Relaxed crystal structures

Y2WN4 (I4/mmm), relaxed in r2SCAN:
{"group": "I4/mmm", "cell": {"a": 3.896, "c": 12.059}, "sites": [["Y", "4e", 0, 0, 0.3541], ["W", "2a", 0, 0, 0], ["N", "4c", 0, 0.5, 0], ["N", "4e", 0, 0, 0.1697]]}

Y2WN4 (P21/c), relaxed in r2SCAN:
{"group": "P2_1/n", "cell": {"a": 5.841, "b": 7.086, "c": 9.631, "beta": 97.56}, "sites": [["Y", "4e", 0.2872, 0.3432, 0.5619], ["Y", "4e", 0.2915, 1.0024, 0.2952], ["W", "4e", 0.2207, 0.7801, 0.5829], ["N", "4e", 0.2927, 0.0239, 0.546], ["N", "4e", 0.0058, 0.7624, 0.7123], ["N", "4e", 0.501, 0.6517, 0.6337], ["N", "4e", 0.111, 0.6589, 0.4164]]}

Y2WN4 (Pc), relaxed in r2SCAN:
{"group": "Pc", "cell": {"a": 6.541, "b": 5.661, "c": 5.584, "beta": 115.03}, "sites": [["Y", "2a", 0, 0.2175, 0], ["Y", "2a", 0.3985, 0.2731, 0.6925], ["W", "2a", 0.6965, 0.2565, 0.3455], ["N", "2a", 0.0296, 0.1877, 0.578], ["N", "2a", 0.3637, 0.3133, 0.2533], ["N", "2a", 0.6609, 0.0474, 0.0747], ["N", "2a", 0.7311, 0.4635, 0.6979]]}

Y2WN4 (Pnma), relaxed in r2SCAN:
{"group": "Pnma", "cell": {"a": 6.03, "b": 7.061, "c": 9.206}, "sites": [["Y", "8d", 0.1049, 0.0021, 0.1868], ["W", "4c", 0.0946, 0.25, 0.4811], ["N", "4c", 0.1019, 0.25, 0.6901], ["N", "4c", 0.3841, 0.25, 0.174], ["N", "8d", 0.2321, 0.5424, 0.9403]]}
